Relaxed surfaces of Ta2MoHg (P4/nmm)

Miller indices refer to the conventional cell with roughly a = 3.3 Å, c = 13.3 Å. A slab's termination, or an adsorbate's site, needn't be the most stable one. Unless it was free, the lattice is the bulk crystal's, which may come from another functional.

A (001) slab (2 Hg, 2 Mo and 4 Ta atoms), relaxed in RPBE:
8
Lattice="3.3356 0 0 0 3.3356 0 0 0 26.4751" pbc="T T F"
Hg 2.502 2.502 7.443
Mo 0.834 0.834 9.305
Ta 2.502 2.502 10.728
Ta 0.834 0.834 12.373
Ta 2.502 2.502 14.102
Ta 0.834 0.834 15.747
Mo 2.502 2.502 17.17
Hg 0.834 0.834 19.032

A (001) slab with OH added as an adsorbate (1 H, 8 Hg, 8 Mo, 1 O and 16 Ta atoms), relaxed in RPBE with the first 20 atoms held:
34
Lattice="6.6712 0 0 0 6.6712 0 0 0 26.4751" pbc="T T F"
Hg 2.502 2.502 6.193
Hg 5.837 2.502 6.193
Hg 2.502 5.837 6.193
Hg 5.837 5.837 6.193
Mo 0.834 0.834 8.055
Mo 4.17 0.834 8.055
Mo 0.834 4.17 8.055
Mo 4.17 4.17 8.055
Ta 2.502 2.502 9.478
Ta 5.837 2.502 9.478
Ta 2.502 5.837 9.478
Ta 5.837 5.837 9.478
Ta 0.834 0.834 11.123
Ta 4.17 0.834 11.123
Ta 0.834 4.17 11.123
Ta 4.17 4.17 11.123
Ta 2.502 2.502 12.852
Ta 5.837 2.502 12.852
Ta 2.502 5.837 12.852
Ta 5.837 5.837 12.852
Ta 0.834 0.802 14.466
Ta 4.169 0.833 14.512
Ta 0.834 4.202 14.466
Ta 4.169 4.17 14.512
Mo 2.604 5.837 15.891
Mo 5.737 5.837 15.886
Mo 2.138 2.502 16.096
Mo 6.206 2.502 16.099
Hg 4.173 0.955 17.696
Hg 4.173 4.048 17.696
Hg 0.829 0.805 18.077
Hg 0.829 4.198 18.077
O 0.756 5.837 19.709
H 1.618 5.837 20.162

A (001) slab with OH added as an adsorbate (1 H, 8 Hg, 8 Mo, 1 O and 16 Ta atoms), relaxed in RPBE with the first 20 atoms held:
34
Lattice="6.6712 0 0 0 6.6712 0 0 0 26.4751" pbc="T T F"
Hg 2.502 2.502 6.193
Hg 5.837 2.502 6.193
Hg 2.502 5.837 6.193
Hg 5.837 5.837 6.193
Mo 0.834 0.834 8.055
Mo 4.17 0.834 8.055
Mo 0.834 4.17 8.055
Mo 4.17 4.17 8.055
Ta 2.502 2.502 9.478
Ta 5.837 2.502 9.478
Ta 2.502 5.837 9.478
Ta 5.837 5.837 9.478
Ta 0.834 0.834 11.123
Ta 4.17 0.834 11.123
Ta 0.834 4.17 11.123
Ta 4.17 4.17 11.123
Ta 2.502 2.502 12.852
Ta 5.837 2.502 12.852
Ta 2.502 5.837 12.852
Ta 5.837 5.837 12.852
Ta 4.152 0.808 14.499
Ta 0.87 0.87 14.452
Ta 0.808 4.152 14.499
Ta 4.181 4.181 14.503
Mo 2.634 2.634 15.886
Mo 5.727 2.258 15.991
Mo 2.258 5.727 15.991
Mo 6.119 6.119 16.078
Hg 4.28 4.28 17.714
Hg 4.043 0.702 17.86
Hg 0.702 4.043 17.86
Hg 0.814 0.814 18.12
O 2.063 2.063 19.508
H 1.859 1.859 20.439

A (001) slab with H added as an adsorbate (1 H, 8 Hg, 8 Mo and 16 Ta atoms), relaxed in RPBE with the first 20 atoms held:
33
Lattice="6.6712 0 0 0 6.6712 0 0 0 26.4751" pbc="T T F"
Hg 2.502 2.502 6.193
Hg 5.837 2.502 6.193
Hg 2.502 5.837 6.193
Hg 5.837 5.837 6.193
Mo 0.834 0.834 8.055
Mo 4.17 0.834 8.055
Mo 0.834 4.17 8.055
Mo 4.17 4.17 8.055
Ta 2.502 2.502 9.478
Ta 5.837 2.502 9.478
Ta 2.502 5.837 9.478
Ta 5.837 5.837 9.478
Ta 0.834 0.834 11.123
Ta 4.17 0.834 11.123
Ta 0.834 4.17 11.123
Ta 4.17 4.17 11.123
Ta 2.502 2.502 12.852
Ta 5.837 2.502 12.852
Ta 2.502 5.837 12.852
Ta 5.837 5.837 12.852
Ta 0.834 0.813 14.485
Ta 4.17 0.855 14.474
Ta 4.17 4.149 14.474
Ta 0.834 4.19 14.485
Mo 2.356 2.502 15.951
Mo 5.983 2.502 15.951
Mo 2.727 5.837 15.964
Mo 5.612 5.837 15.964
H 0.834 2.502 17.106
Hg 0.834 0.559 17.81
Hg 4.17 0.978 17.842
Hg 4.17 4.025 17.842
Hg 0.834 4.444 17.81

A (001) slab with H added as an adsorbate (1 H, 8 Hg, 8 Mo and 16 Ta atoms), relaxed in RPBE with the first 20 atoms held:
33
Lattice="6.6712 0 0 0 6.6712 0 0 0 26.4751" pbc="T T F"
Hg 2.502 2.502 6.193
Hg 5.837 2.502 6.193
Hg 2.502 5.837 6.193
Hg 5.837 5.837 6.193
Mo 0.834 0.834 8.055
Mo 4.17 0.834 8.055
Mo 0.834 4.17 8.055
Mo 4.17 4.17 8.055
Ta 2.502 2.502 9.478
Ta 5.837 2.502 9.478
Ta 2.502 5.837 9.478
Ta 5.837 5.837 9.478
Ta 0.834 0.834 11.123
Ta 4.17 0.834 11.123
Ta 0.834 4.17 11.123
Ta 4.17 4.17 11.123
Ta 2.502 2.502 12.852
Ta 5.837 2.502 12.852
Ta 2.502 5.837 12.852
Ta 5.837 5.837 12.852
Ta 0.842 0.817 14.508
Ta 4.165 0.868 14.461
Ta 4.164 4.136 14.461
Ta 0.843 4.187 14.508
Mo 2.386 2.498 15.91
Mo 5.98 2.508 15.893
Mo 5.522 5.833 15.991
Mo 2.791 5.843 16.146
Hg 0.755 0.814 17.706
Hg 0.765 4.191 17.709
Hg 4.224 1.04 17.884
Hg 4.214 3.965 17.884
H 2.128 5.851 17.935

A (001) slab (8 Hg, 8 Mo and 16 Ta atoms), relaxed in RPBE with the first 20 atoms held:
32
Lattice="6.6712 0 0 0 6.6712 0 0 0 26.4751" pbc="T T F"
Hg 2.502 2.502 6.193
Hg 5.837 2.502 6.193
Hg 2.502 5.837 6.193
Hg 5.837 5.837 6.193
Mo 0.834 0.834 8.055
Mo 4.17 0.834 8.055
Mo 0.834 4.17 8.055
Mo 4.17 4.17 8.055
Ta 2.502 2.502 9.478
Ta 5.837 2.502 9.478
Ta 2.502 5.837 9.478
Ta 5.837 5.837 9.478
Ta 0.834 0.834 11.123
Ta 4.17 0.834 11.123
Ta 0.834 4.17 11.123
Ta 4.17 4.17 11.123
Ta 2.502 2.502 12.852
Ta 5.837 2.502 12.852
Ta 2.502 5.837 12.852
Ta 5.837 5.837 12.852
Ta 0.834 0.806 14.485
Ta 4.17 0.864 14.479
Ta 4.17 4.139 14.479
Ta 0.834 4.197 14.485
Mo 2.289 2.502 15.947
Mo 6.05 2.502 15.947
Mo 2.738 5.837 15.964
Mo 5.601 5.837 15.964
Hg 0.834 0.683 17.796
Hg 4.17 0.991 17.825
Hg 4.17 4.013 17.825
Hg 0.834 4.321 17.796
